Relaxed point defects in KLaTe2 (R-3m)

Each is one defect in a periodic cell, named by the atoms that it adds and removes. Nearby atoms may have rearranged, and its site needn't be the most stable one. Unless it was free, the lattice is the bulk crystal's, which may come from another functional.

One Te vacancy (K12La12Te23, charge +2), loosely relaxed in r2SCAN+rVV10:
47
Lattice="-9.3713 2.7052 -8.0732 -2.3428 -9.4684 -8.0732 -11.7141 1.3526 8.0732" pbc="T T T"
La -11.717 -3.796 -12.296
Te -7.083 -6.81 -10.329
Te -14 -2.751 -10.327
Te -9.439 -2.73 -10.337
K -23.422 -5.405 -8.068
K -18.735 -5.383 -8.086
K -4.705 -5.422 -8.085
K -7.05 -1.366 -8.088
K -11.699 -1.339 -8.065
K -14.16 -5.351 -7.987
K -9.266 -5.347 -7.979
Te -14.175 -0.062 -5.893
Te -9.363 -8.124 -5.829
Te -16.439 -4.063 -5.784
Te -11.722 -4.044 -5.829
Te -6.984 -4.033 -5.782
Te -4.627 -8.147 -5.747
Te -21.149 -4.088 -5.737
Te -9.364 0.073 -5.741
La -11.944 1.221 -4.234
La -6.808 1.232 -4.212
La -11.698 -6.749 -4.052
La -16.343 -6.765 -4.009
La -7.023 -6.758 -4.043
La -18.754 -2.718 -3.993
La -14.095 -2.743 -4.02
La -9.364 -2.703 -4.049
La -4.68 -2.7 -3.975
La -16.455 1.345 -4.016
Te -9.365 -5.404 -2.281
Te -11.697 -1.299 -2.297
Te -7.043 -1.281 -2.254
Te -14.002 2.694 -2.292
Te -14.038 -5.408 -2.238
Te -16.408 -1.358 -2.249
Te -2.329 -1.345 -2.238
Te -18.732 2.726 -2.234
K -14.015 0.021 -0.081
K -11.692 -4.064 -0.018
K -7.082 -4.089 -0.04
K -4.67 0.007 0.007
K -9.373 -0.122 0.087
Te -14.049 -2.582 2.187
Te -16.297 1.299 2.188
Te -11.701 1.363 2.236
Te -9.395 -2.742 2.292
La -11.684 -1.298 4.063

One La vacancy (K12La11Te24, charge -3), relaxed in r2SCAN+rVV10:
47
Lattice="-9.3713 2.7052 -8.0732 -2.3428 -9.4684 -8.0732 -11.7141 1.3526 8.0732" pbc="T T T"
La -11.722 -4.055 -12.115
Te -11.718 -6.773 -10.333
Te -7.054 -6.765 -10.345
Te -14.028 -2.713 -10.335
Te -9.384 -2.737 -10.347
K -18.785 -5.39 -8.156
K -4.732 -5.398 -8.079
K -7.04 -1.402 -8.079
K -16.337 -1.323 -8.057
K -11.699 -1.309 -8.075
K -14.008 -5.439 -8.001
K -9.426 -5.445 -7.996
Te -9.241 -8.182 -5.875
Te -11.704 -3.916 -5.877
Te -4.657 -8.12 -5.812
Te -21.078 -4.058 -5.82
Te -16.421 -4.061 -5.847
Te -7.02 -4.056 -5.824
Te -14.058 -0.008 -5.777
Te -9.357 0.021 -5.807
La -16.29 -6.76 -4.05
La -11.723 1.344 -4.054
La -7.13 -6.77 -4.03
La -14.004 -2.806 -4.04
La -9.425 -2.796 -4.03
La -18.726 -2.702 -4.031
La -4.686 -2.712 -4.039
La -7.023 1.342 -4.04
La -16.456 1.438 -4.045
Te -16.394 -1.355 -2.303
Te -2.349 -1.362 -2.257
Te -7.014 -1.329 -2.262
Te -14.186 -5.35 -2.2
Te -9.222 -5.329 -2.189
Te -11.704 -1.336 -2.236
Te -18.746 2.557 -2.204
Te -14.035 2.696 -2.24
K -13.997 -8.091 -0.086
K -11.717 -4.117 -0.085
K -14.119 -0.039 -0.024
K -4.637 -0.018 0.001
K -9.366 0.049 0.076
Te -9.381 -2.732 2.225
Te -11.86 1.263 2.181
Te -14.066 -2.733 2.257
Te -16.425 1.351 2.259
La -11.651 -1.267 4.024

One La vacancy (K12La11Te24, charge -2, atomic moments summing to 0.6 μB), relaxed in r2SCAN+rVV10:
47
Lattice="-9.3713 2.7052 -8.0732 -2.3428 -9.4684 -8.0732 -11.7141 1.3526 8.0732" pbc="T T T"
La -11.717 -4.059 -12.115
Te -11.711 -6.765 -10.328
Te -7.036 -6.766 -10.346
Te -14.017 -2.71 -10.325
Te -9.374 -2.713 -10.349
K -18.77 -5.381 -8.143
K -4.741 -5.41 -8.061
K -7.051 -1.406 -8.062
K -16.344 -1.326 -8.061
K -11.688 -1.307 -8.09
K -14.024 -5.448 -8.012
K -9.415 -5.438 -8.005
Te -9.264 -8.187 -5.853
Te -4.677 -8.12 -5.806
Te -21.087 -4.065 -5.828
Te -16.411 -4.051 -5.842
Te -7.028 -4.062 -5.809
Te -11.718 -3.942 -5.849
Te -14.037 0.006 -5.805
Te -9.365 -0.001 -5.805
La -16.32 -6.776 -4.094
La -7.104 -6.755 -3.988
La -14.028 -2.758 -4.038
La -9.395 -2.787 -3.985
La -18.743 -2.711 -4.047
La -4.683 -2.713 -4.041
La -11.708 1.348 -4.036
La -7.026 1.345 -4.039
La -16.428 1.395 -4.046
Te -16.417 -1.366 -2.273
Te -2.341 -1.357 -2.272
Te -7.005 -1.326 -2.254
Te -14.161 -5.347 -2.224
Te -9.241 -5.343 -2.192
Te -11.712 -1.339 -2.238
Te -18.735 2.583 -2.231
Te -14.042 2.688 -2.242
K -14.011 -8.098 -0.075
K -11.702 -4.108 -0.073
K -14.11 -0.035 -0.02
K -4.628 -0.007 -0.019
K -9.379 0.041 0.063
Te -14.074 -2.741 2.245
Te -9.373 -2.728 2.229
Te -16.435 1.348 2.246
Te -11.842 1.277 2.183
La -11.686 -1.277 3.976

One interstitial Te atom (K12La12Te25, charge -2), loosely relaxed in r2SCAN+rVV10:
49
Lattice="-9.3713 2.7052 -8.0732 -2.3428 -9.4684 -8.0732 -11.7141 1.3526 8.0732" pbc="T T T"
K -11.69 -6.75 -16.083
La -11.733 -4.148 -11.866
Te -6.997 -6.76 -10.277
Te -9.355 -2.679 -10.28
Te -14.064 -2.645 -10.265
Te -11.867 -6.851 -10.141
K -18.79 -5.373 -8.052
K -4.69 -5.448 -8.085
K -7.062 -1.344 -8.085
K -9.375 -5.415 -8.037
K -14.113 -5.339 -8.029
K -16.351 -1.327 -8.013
K -11.698 -1.34 -8.029
Te -6.983 -4.032 -5.872
Te -4.681 -8.152 -5.758
Te -9.312 -8.079 -5.775
Te -16.443 -4.075 -5.826
Te -11.653 -4.023 -5.775
Te -14.076 -0.013 -5.769
Te -9.399 0.023 -5.76
Te -21.154 -4.096 -5.719
La -16.393 -6.883 -4.148
La -6.967 -6.684 -4.059
La -14.066 -2.779 -4.074
La -9.273 -2.692 -4.06
La -4.559 -2.636 -4.142
La -16.466 1.384 -4.075
La -18.835 -2.756 -4.05
La -11.716 1.351 -4.035
La -11.601 -6.696 -3.825
La -7.111 1.383 -3.793
Te -16.501 -1.409 -2.368
Te -11.638 -1.452 -2.324
Te -14.104 2.823 -2.325
Te -14.079 -5.401 -2.227
Te -9.213 -5.319 -2.175
Te -6.975 -1.396 -2.194
Te -18.744 2.677 -2.226
Te -2.323 -1.339 -2.056
K -14.085 -0.015 -0.771
K -11.705 -4.119 0.021
K -9.332 -0.082 0.04
K -4.667 0.009 0.048
Te -9.403 -2.732 2.246
Te -14.039 0.014 2.243
Te -14.068 -3.266 2.295
Te -16.889 1.62 2.293
Te -11.2 1.647 2.292
La -11.818 -1.281 3.921

One interstitial Te atom (K12La12Te25, charge -1, atomic moments summing to 0.6 μB), relaxed in r2SCAN+rVV10:
49
Lattice="-9.3713 2.7052 -8.0732 -2.3428 -9.4684 -8.0732 -11.7141 1.3526 8.0732" pbc="T T T"
La -11.709 -4.154 -11.843
Te -6.967 -6.755 -10.251
Te -9.335 -2.657 -10.257
Te -14.08 -2.709 -10.217
Te -11.857 -6.842 -10.133
K -18.779 -5.311 -8.12
K -23.374 -5.382 -8.019
K -14.129 -5.371 -8.01
K -9.337 -5.394 -8.041
K -16.406 -1.353 -7.996
K -11.674 -1.345 -8.008
Te -6.931 -4.002 -5.858
Te -9.337 -8.078 -5.813
Te -4.633 -8.109 -5.771
Te -16.448 -4.096 -5.8
Te -11.667 -4.048 -5.818
Te -14.07 -0.01 -5.791
Te -9.337 0.041 -5.769
Te -21.126 -4.081 -5.703
La -16.423 -6.917 -4.12
La -6.977 -6.692 -4.103
La -14.066 -2.776 -4.081
La -9.286 -2.701 -4.104
La -16.462 1.381 -4.082
La -11.705 1.357 -4.087
La -18.797 -2.74 -4.013
La -11.652 -6.727 -3.936
La -4.698 -2.711 -3.886
La -7.108 1.41 -3.762
Te -11.609 -1.451 -2.371
Te -14.087 2.843 -2.371
Te -14.076 -5.421 -2.265
Te -9.252 -5.347 -2.254
Te -16.422 -1.365 -2.332
Te -18.762 2.691 -2.268
Te -7.045 -1.37 -2.145
Te -2.329 -1.345 -2.034
K -13.892 0.086 -0.75
K -11.642 -4.145 -0.044
K -16.336 -4.04 -0.006
K -18.691 0.043 -0.007
K -9.371 -0.075 0.067
K -4.66 0.027 0.067
Te -14.447 -0.214 2.22
Te -13.905 -3.247 2.295
Te -9.426 -2.726 2.276
Te -11.414 1.529 2.267
Te -16.799 1.76 2.299
La -11.863 -1.292 3.947

One interstitial K atom (K13La12Te24, charge +1), relaxed in r2SCAN+rVV10:
49
Lattice="-9.3713 2.7052 -8.0732 -2.3428 -9.4684 -8.0732 -11.7141 1.3526 8.0732" pbc="T T T"
La -11.733 -4.109 -12.068
Te -7.049 -6.765 -10.357
Te -9.385 -2.725 -10.357
Te -11.741 -6.78 -10.286
Te -14.055 -2.732 -10.272
K -4.69 -5.832 -8.129
K -23.409 -5.403 -8.054
K -18.753 -5.408 -8.059
K -9.355 -5.4 -8.085
K -11.725 -1.354 -8.051
K -7.397 -1.147 -8.132
K -14.042 -5.399 -8.046
K -16.414 -1.363 -8.036
Te -4.7 -8.169 -5.759
Te -9.344 -8.072 -5.836
Te -21.134 -4.085 -5.823
Te -16.405 -4.091 -5.837
Te -11.662 -4.054 -5.836
Te -7.032 -4.057 -5.755
Te -14.05 0.007 -5.829
Te -9.422 0.014 -5.759
La -18.783 -2.731 -4.115
La -14.028 -2.73 -4.113
La -16.41 1.389 -4.113
La -7.029 -6.764 -4
La -16.37 -6.745 -4.022
La -11.664 -6.734 -4.025
La -9.373 -2.704 -3.999
La -11.743 1.333 -3.993
La -7.077 1.361 -3.996
La -4.68 -2.697 -3.807
Te -16.407 -1.358 -2.506
Te -14.019 -5.399 -2.271
Te -11.719 -1.396 -2.254
Te -18.713 2.732 -2.27
Te -14.096 2.721 -2.252
Te -9.35 -5.398 -2.224
Te -7.055 -1.336 -2.197
Te -2.292 -1.326 -2.203
K -11.724 -4.07 0.009
K -9.357 0.013 0.027
K -4.696 -0.008 0.017
K -13.683 0.213 -0.043
K -16.385 -1.343 0.604
Te -9.404 -2.696 2.233
Te -14.043 -2.731 2.337
Te -16.409 1.38 2.335
Te -11.659 1.383 2.315
La -11.683 -1.339 4.051

One interstitial La atom (K12La13Te24, charge +3), relaxed in r2SCAN+rVV10:
49
Lattice="-9.3713 2.7052 -8.0732 -2.3428 -9.4684 -8.0732 -11.7141 1.3526 8.0732" pbc="T T T"
La -11.758 -4.15 -12.078
Te -7.074 -6.829 -10.41
Te -9.446 -2.717 -10.408
Te -11.766 -6.792 -10.298
Te -14.059 -2.761 -10.272
K -4.711 -6.021 -8.218
K -7.567 -1.069 -8.214
K -18.743 -5.364 -8.079
K -9.377 -5.412 -8.129
K -23.39 -5.393 -8.047
K -14.049 -5.384 -8.028
K -16.435 -1.371 -8.014
K -11.747 -1.354 -8.036
Te -6.944 -4.005 -5.856
Te -4.704 -8.193 -5.758
Te -9.326 -8.069 -5.846
Te -21.129 -4.085 -5.817
Te -16.415 -4.065 -5.787
Te -11.654 -4.038 -5.846
Te -14.098 -0.022 -5.797
Te -9.448 0.022 -5.758
La -18.82 -2.749 -4.081
La -14 -2.746 -4.1
La -16.407 1.425 -4.103
La -7.021 -6.798 -4.012
La -16.324 -6.728 -4.024
La -11.624 -6.709 -4.042
La -9.401 -2.68 -4.01
La -11.777 1.316 -4.007
La -7.132 1.359 -4.004
La -4.667 -2.695 -3.583
Te -13.99 -5.41 -2.286
Te -9.3 -5.37 -2.27
Te -16.409 -1.359 -2.289
Te -11.698 -1.412 -2.256
Te -18.706 2.764 -2.287
Te -14.1 2.75 -2.26
Te -7.077 -1.328 -2.198
Te -2.26 -1.305 -2.191
K -13.515 0.317 -0.101
K -11.673 -4.087 -0.006
K -9.346 0.001 0.045
K -4.703 -0.031 0.04
La -16.374 -1.341 0.738
Te -14.116 -2.677 2.24
Te -16.406 1.285 2.236
Te -9.385 -2.713 2.285
Te -11.63 1.399 2.331
La -11.645 -1.308 4.051

One interstitial La atom (K12La13Te24, charge +2, atomic moments summing to 0.5 μB), relaxed in r2SCAN+rVV10:
49
Lattice="-9.3713 2.7052 -8.0732 -2.3428 -9.4684 -8.0732 -11.7141 1.3526 8.0732" pbc="T T T"
La -11.761 -4.132 -12.073
Te -7.071 -6.813 -10.394
Te -9.435 -2.72 -10.394
Te -11.767 -6.794 -10.298
Te -14.064 -2.774 -10.267
K -4.705 -5.996 -8.212
K -7.543 -1.077 -8.211
K -18.748 -5.356 -8.081
K -9.394 -5.419 -8.127
K -11.768 -1.344 -8.061
K -23.39 -5.391 -8.047
K -14.047 -5.382 -8.03
K -16.408 -1.358 -8.035
Te -7.006 -4.042 -5.856
Te -4.706 -8.194 -5.766
Te -9.326 -8.083 -5.84
Te -21.123 -4.082 -5.807
Te -16.41 -4.063 -5.792
Te -11.664 -4.033 -5.84
Te -14.087 -0.017 -5.795
Te -9.449 0.02 -5.766
La -18.804 -2.739 -4.074
La -14.013 -2.738 -4.088
La -16.408 1.408 -4.091
La -7.013 -6.784 -4.007
La -16.342 -6.747 -4.025
La -11.628 -6.711 -4.049
La -9.383 -2.682 -4.005
La -11.768 1.32 -4.002
La -7.115 1.347 -3.997
La -4.664 -2.694 -3.702
Te -13.991 -5.415 -2.288
Te -9.313 -5.378 -2.259
Te -16.402 -1.353 -2.273
Te -11.697 -1.407 -2.254
Te -14.096 2.747 -2.258
Te -18.712 2.765 -2.288
Te -7.091 -1.325 -2.194
Te -2.246 -1.296 -2.194
K -13.541 0.3 -0.102
K -11.67 -4.093 -0.005
K -4.706 -0.054 0.013
K -9.343 0 0.043
La -16.374 -1.339 0.832
Te -14.057 -2.721 2.235
Te -16.415 1.361 2.233
Te -9.382 -2.71 2.281
Te -11.633 1.397 2.318
La -11.671 -1.311 4.051

Te in place of one K atom (K11La12Te25, charge +1), relaxed in r2SCAN+rVV10:
48
Lattice="-9.3713 2.7052 -8.0732 -2.3428 -9.4684 -8.0732 -11.7141 1.3526 8.0732" pbc="T T T"
La -11.628 -4.055 -12.102
Te -14.017 -2.711 -10.364
Te -11.722 -6.754 -10.324
Te -7.082 -6.755 -10.315
Te -9.329 -2.69 -10.336
Te -3.551 -8.8 -8.654
K -18.789 -5.439 -8.07
K -14.061 -5.425 -8.07
K -9.405 -5.394 -8.081
K -4.735 -5.342 -8.07
K -16.361 -1.414 -8.105
K -11.652 -1.439 -8.028
Te -9.297 -8.143 -5.864
Te -4.643 -8.131 -5.82
Te -21.09 -4.062 -5.826
Te -16.384 -4.118 -5.785
Te -7.06 -4.057 -5.83
Te -14.016 -0.013 -5.849
Te -9.385 -0.017 -5.805
Te -11.765 -4.103 -5.748
La -11.62 -6.874 -4.103
La -4.779 -2.74 -4.085
La -14.093 -2.627 -4.081
La -7.073 1.366 -4.069
La -16.455 -6.752 -3.96
La -7.04 -6.749 -4.016
La -18.743 -2.74 -4.048
La -9.4 -2.705 -4.019
La -16.355 1.343 -4.027
La -11.664 1.301 -4.02
Te -9.36 -5.448 -2.268
Te -7.033 -1.365 -2.26
Te -18.714 2.685 -2.295
Te -14.016 2.721 -2.282
Te -13.926 -5.455 -2.217
Te -2.201 -1.495 -2.224
Te -16.389 -1.352 -2.244
Te -11.754 -1.392 -2.224
K -4.741 -0.023 -0.05
K -11.657 -4.09 0.048
K -14.055 0.032 0.02
K -9.384 0.005 -0.009
K -18.761 0.076 0.004
Te -9.271 -2.749 2.208
Te -14.045 -2.668 2.296
Te -16.376 1.348 2.306
Te -11.745 1.368 2.308
La -11.557 -1.399 3.939

Te in place of one K atom (K11La12Te25, charge +3), relaxed in r2SCAN+rVV10:
48
Lattice="-9.3713 2.7052 -8.0732 -2.3428 -9.4684 -8.0732 -11.7141 1.3526 8.0732" pbc="T T T"
La -11.71 -4.049 -12.155
Te -11.709 -6.763 -10.407
Te -7.082 -6.731 -10.386
Te -14.072 -2.761 -10.4
Te -9.368 -2.765 -10.388
K -18.623 -5.409 -8.066
K -14.039 -5.444 -8.075
K -9.412 -5.432 -8.087
K -4.727 -5.347 -8.076
K -11.772 -1.46 -8.085
K -6.992 -1.418 -8.073
Te -4.483 -8.236 -6.141
Te -21.295 -4.177 -6.146
Te -9.377 0.222 -6.127
Te -9.419 -8.147 -5.757
Te -11.765 -4.089 -5.753
Te -7.02 -4.053 -5.816
Te -14.093 -0.023 -5.773
Te -16.347 -4.074 -5.745
La -7.069 -6.75 -4.074
La -9.382 -2.741 -4.081
La -7.018 1.35 -4.084
La -11.696 1.367 -4.078
La -16.413 -6.767 -3.992
La -11.733 -6.78 -3.998
La -18.69 -2.676 -4.048
La -14.05 -2.663 -4.004
La -4.733 -2.738 -4.026
La -16.361 1.339 -3.998
Te -9.333 -5.39 -2.303
Te -16.409 -1.36 -2.258
Te -11.669 -1.324 -2.323
Te -7.081 -1.342 -2.33
Te -14.01 2.734 -2.319
Te -14.055 -5.65 -1.935
Te -2.138 -1.24 -1.935
Te -18.941 2.818 -1.942
K -7.028 -4.059 -0.001
K -11.658 -3.951 0.011
K -14.017 0.02 0.011
K -9.391 0.032 -0.002
K -4.805 0.001 -0.015
Te -9.358 -2.652 2.328
Te -14.06 -2.648 2.308
Te -16.348 1.317 2.31
Te -11.72 1.354 2.33
La -11.724 -1.359 4.076
Te -11.715 1.353 8.07

Te in place of one K atom (K11La12Te25, charge -1), relaxed in r2SCAN+rVV10:
48
Lattice="-9.3713 2.7052 -8.0732 -2.3428 -9.4684 -8.0732 -11.7141 1.3526 8.0732" pbc="T T T"
La -11.708 -4.052 -12.12
Te -11.707 -6.757 -10.317
Te -7.037 -6.759 -10.311
Te -14.079 -2.722 -10.324
Te -9.361 -2.706 -10.301
K -4.644 -5.471 -8.058
K -14.068 -5.425 -8.068
K -9.404 -5.441 -8.078
K -7.03 -1.344 -8.05
K -18.766 -5.419 -8.032
K -11.663 -1.517 -7.973
Te -7.104 -4.115 -5.863
Te -14.002 0.038 -5.895
Te -9.407 -8.099 -5.791
Te -4.692 -8.092 -5.755
Te -11.722 -4.156 -5.767
Te -16.401 -4.067 -5.803
Te -21.084 -4.049 -5.785
Te -9.364 -0.022 -5.795
La -4.796 -2.778 -4.14
La -14.057 -2.612 -4.139
La -16.348 1.339 -4.08
La -11.669 1.379 -4.061
La -7.043 1.359 -4.059
La -16.385 -6.775 -3.962
La -7.042 -6.788 -4.011
La -18.747 -2.698 -4.014
La -9.4 -2.712 -4.016
La -11.777 -6.841 -3.891
Te -16.372 -1.362 -2.255
Te -7.035 -1.358 -2.258
Te -11.718 -1.323 -2.263
Te -14.037 2.683 -2.25
Te -9.377 -5.426 -2.214
Te -13.842 -5.026 -2.19
Te -2.59 -1.777 -2.181
Te -18.553 2.577 -2.234
Te -14.858 -7.686 -1.476
K -7.037 -4.05 0.002
K -14.057 -0.007 0.004
K -9.369 0.005 0.013
K -4.617 0.049 -0.008
K -11.618 -4.013 0.113
Te -14.02 -2.677 2.283
Te -9.388 -2.674 2.313
Te -16.386 1.343 2.281
Te -11.72 1.35 2.261
La -11.708 -1.267 4.175

Te in place of one K atom (K11La12Te25, charge -3), loosely relaxed in r2SCAN+rVV10:
48
Lattice="-9.3713 2.7052 -8.0732 -2.3428 -9.4684 -8.0732 -11.7141 1.3526 8.0732" pbc="T T T"
La -11.718 -4.092 -12.081
Te -11.766 -6.799 -10.281
Te -7.058 -6.785 -10.28
Te -14.053 -2.713 -10.281
Te -9.402 -2.73 -10.273
K -18.904 -5.451 -8.104
K -11.655 -1.312 -8.073
K -4.731 -5.453 -8.026
K -14.071 -5.435 -8.026
K -9.42 -5.45 -8.032
K -7.081 -1.409 -8.033
Te -16.496 -4.044 -5.959
Te -14.036 0.028 -5.95
Te -4.708 -8.123 -5.759
Te -11.71 -4.134 -5.751
Te -7.053 -4.085 -5.803
Te -9.384 -0.016 -5.768
Te -9.439 -8.076 -5.736
Te -21.025 -4.031 -5.503
La -14.085 -2.667 -4.187
La -16.383 1.311 -4.158
La -16.453 -6.73 -4.091
La -11.723 1.343 -4.056
La -7.055 -6.79 -4.009
La -18.694 -2.683 -3.963
La -9.405 -2.719 -4.025
La -4.688 -2.717 -4.009
La -7.056 1.357 -4.008
La -11.885 -6.852 -3.574
Te -14.458 -5.094 -2.439
Te -18.671 2.221 -2.401
Te -11.746 -1.355 -2.255
Te -2.358 -1.354 -2.327
Te -9.293 -5.359 -2.227
Te -7.031 -1.355 -2.216
Te -16.342 -1.33 -2.23
Te -14.069 2.672 -2.24
Te -12.804 -7.343 -0.665
K -11.821 -4.151 -0.03
K -7.028 -4.05 -0.015
K -14.063 -0.015 0.019
K -9.389 -0.008 0.045
K -4.622 0.039 -0.003
Te -9.406 -2.783 2.143
Te -14.107 -2.759 2.246
Te -16.477 1.32 2.235
Te -11.714 1.342 2.314
La -11.714 -1.413 4.013

Te in place of one K atom (K11La12Te25, charge +2, atomic moments summing to 0.6 μB), relaxed in r2SCAN+rVV10:
48
Lattice="-9.3713 2.7052 -8.0732 -2.3428 -9.4684 -8.0732 -11.7141 1.3526 8.0732" pbc="T T T"
La -11.706 -4.079 -12.147
Te -11.705 -6.761 -10.366
Te -7.076 -6.727 -10.395
Te -14.052 -2.765 -10.387
Te -9.375 -2.743 -10.391
K -18.658 -5.444 -8.068
K -14.044 -5.43 -8.078
K -9.387 -5.408 -8.084
K -11.728 -1.38 -8.076
K -7.033 -1.377 -8.054
Te -4.462 -8.285 -6.104
Te -21.304 -4.243 -6.113
Te -9.412 -8.127 -5.769
Te -6.986 -4.073 -5.801
Te -16.4 -4.036 -5.818
Te -11.73 -4.046 -5.811
Te -14.096 0.034 -5.791
Te -9.37 -0.047 -5.848
La -7.059 -6.761 -4.06
La -18.71 -2.671 -4.061
La -16.389 -6.707 -4.038
La -11.754 -6.717 -4.042
La -14.056 -2.679 -4.042
La -9.374 -2.735 -4.035
La -4.715 -2.742 -4.013
La -11.675 1.303 -4.035
La -7.043 1.291 -4.038
La -16.371 1.351 -4.016
Te -9.334 -5.447 -2.285
Te -11.7 -1.368 -2.265
Te -7.029 -1.379 -2.257
Te -16.442 -1.338 -2.274
Te -14.017 2.715 -2.309
Te -14.059 -5.369 -2.227
Te -2.129 -1.171 -1.967
Te -18.965 2.87 -1.975
K -7.029 -4.06 -0.001
K -16.398 -4.035 -0.023
K -11.7 -4.033 -0.001
K -14.042 -0.004 0.007
K -9.385 0.017 0.001
K -4.771 0.029 -0.009
Te -0.002 0.001 0.001
Te -14.053 -2.67 2.313
Te -9.378 -2.647 2.312
Te -16.356 1.313 2.318
Te -11.724 1.349 2.288
La -11.725 -1.331 4.073

Te in place of one La atom (K12La11Te25, charge -1), loosely relaxed in r2SCAN+rVV10:
48
Lattice="-9.3713 2.7052 -8.0732 -2.3428 -9.4684 -8.0732 -11.7141 1.3526 8.0732" pbc="T T T"
La -11.707 -4.039 -12.121
Te -9.367 -2.647 -10.368
Te -11.727 -6.732 -10.31
Te -7.117 -6.729 -10.278
Te -13.97 -2.649 -10.308
K -4.726 -5.383 -8.051
K -18.699 -5.322 -8.056
K -16.33 -1.331 -8.072
K -2.374 -9.377 -8.047
K -14.032 -5.328 -8.042
K -9.445 -5.318 -8.016
K -7.046 -1.46 -7.983
K -11.675 -1.304 -8.042
Te -9.165 -8.127 -5.908
Te -4.726 -8.087 -5.768
Te -7 -4.063 -5.769
Te -21.091 -4.049 -5.81
Te -16.411 -4.04 -5.804
Te -11.722 -3.951 -5.833
Te -14.057 0.019 -5.786
Te -9.372 0.028 -5.795
La -16.419 1.323 -4.079
La -14.006 -2.789 -4.018
La -9.429 -2.789 -4.014
La -18.754 -2.706 -4.039
La -4.653 -2.663 -4.034
La -11.721 1.356 -4.01
La -7.062 1.353 -4.032
La -16.407 -6.663 -3.916
La -7.027 -6.686 -3.885
Te -2.253 -1.355 -2.291
Te -16.447 -1.331 -2.288
Te -6.999 -1.323 -2.26
Te -14.173 -5.359 -2.2
Te -9.259 -5.356 -2.195
Te -11.716 -1.325 -2.22
Te -14.088 2.691 -2.238
Te -18.728 2.608 -2.014
K -11.726 -4.132 -0.098
K -14.175 -0.066 -0.078
K -4.576 -0.069 -0.06
K -9.367 -0.003 -0.015
Te -11.979 1.372 2.108
Te -9.362 -2.765 2.186
Te -14.028 -2.695 2.243
Te -16.396 1.398 2.27
Te -9.41 1.388 3.577
La -11.629 -1.322 3.942

Te in place of one La atom (K12La11Te25, charge -3), relaxed in r2SCAN+rVV10:
48
Lattice="-9.3713 2.7052 -8.0732 -2.3428 -9.4684 -8.0732 -11.7141 1.3526 8.0732" pbc="T T T"
La -11.682 -4.029 -12.116
Te -6.979 -6.758 -10.391
Te -11.666 -6.729 -10.323
Te -13.98 -2.658 -10.341
Te -9.335 -2.708 -10.349
K -18.653 -5.352 -8.065
K -13.971 -5.272 -8.083
K -9.382 -5.395 -8.012
K -4.823 -5.347 -8.038
K -7.055 -1.504 -7.959
K -16.29 -1.292 -8.049
K -11.66 -1.294 -8.046
Te -9.109 -8.118 -5.943
Te -4.62 -8.094 -5.795
Te -21.067 -4.044 -5.84
Te -16.349 -4.039 -5.826
Te -7.02 -4.043 -5.756
Te -11.692 -3.914 -5.837
Te -9.341 0.035 -5.776
Te -14.042 0.068 -5.76
La -18.717 -2.698 -4.085
La -16.481 1.533 -4.094
La -16.111 -6.76 -4.006
La -7.083 -6.751 -3.999
La -9.422 -2.783 -3.982
La -14 -2.718 -4.032
La -4.659 -2.663 -4.031
La -11.686 1.39 -4.018
La -6.98 1.363 -4.038
Te -16.479 -1.3 -2.369
Te -9.199 -5.333 -2.156
Te -2.315 -1.363 -2.246
Te -11.69 -1.288 -2.211
Te -6.996 -1.298 -2.243
Te -14.035 2.71 -2.244
Te -14.23 -5.137 -2.069
Te -18.603 2.438 -1.88
K -14.323 -0.153 -0.153
K -13.987 -8.032 -0.088
K -11.675 -4.072 -0.069
K -4.565 0.009 -0.033
K -9.324 0.111 0.097
Te -12.147 1.338 1.71
Te -14.074 -2.713 2.238
Te -9.355 -2.704 2.189
Te -16.364 1.382 2.298
Te -10.27 1.399 3.929
La -11.657 -1.283 3.985

Te in place of one La atom (K12La11Te25, charge -2, atomic moments summing to 0.6 μB), relaxed in r2SCAN+rVV10:
48
Lattice="-9.3713 2.7052 -8.0732 -2.3428 -9.4684 -8.0732 -11.7141 1.3526 8.0732" pbc="T T T"
La -11.687 -4.02 -12.122
Te -6.999 -6.732 -10.369
Te -13.996 -2.666 -10.353
Te -9.337 -2.682 -10.365
Te -11.661 -6.721 -10.332
K -18.67 -5.343 -8.095
K -13.971 -5.278 -8.094
K -11.652 -1.319 -8.07
K -9.393 -5.415 -7.999
K -4.769 -5.37 -8.018
K -7.053 -1.506 -7.976
Te -9.225 -8.154 -5.861
Te -4.637 -8.092 -5.798
Te -7.014 -4.064 -5.777
Te -21.063 -4.036 -5.846
Te -16.362 -4.049 -5.827
Te -11.693 -3.939 -5.843
Te -13.992 0.042 -5.817
Te -9.328 0.028 -5.795
La -18.718 -2.68 -4.085
La -13.973 -2.707 -4.089
La -16.349 1.433 -4.11
La -16.264 -6.765 -4.014
La -7.105 -6.759 -3.999
La -9.414 -2.789 -4.002
La -4.672 -2.68 -4.038
La -11.657 1.385 -4.029
La -6.99 1.367 -4.046
Te -12.759 -7.786 -3.89
Te -16.426 -1.351 -2.331
Te -6.991 -1.305 -2.269
Te -9.232 -5.339 -2.178
Te -2.354 -1.354 -2.237
Te -11.694 -1.303 -2.23
Te -14 2.697 -2.237
Te -14.196 -5.22 -2.136
Te -18.581 2.425 -1.991
K -11.658 -4.056 -0.06
K -14.254 -0.111 -0.132
K -14.01 -8.082 -0.042
K -6.95 -4.001 0.001
K -4.62 0.038 -0.011
K -9.288 0.07 0.019
Te -12.021 1.336 1.81
Te -9.361 -2.651 2.231
Te -14.032 -2.681 2.251
Te -16.378 1.379 2.261
La -11.667 -1.232 4.034
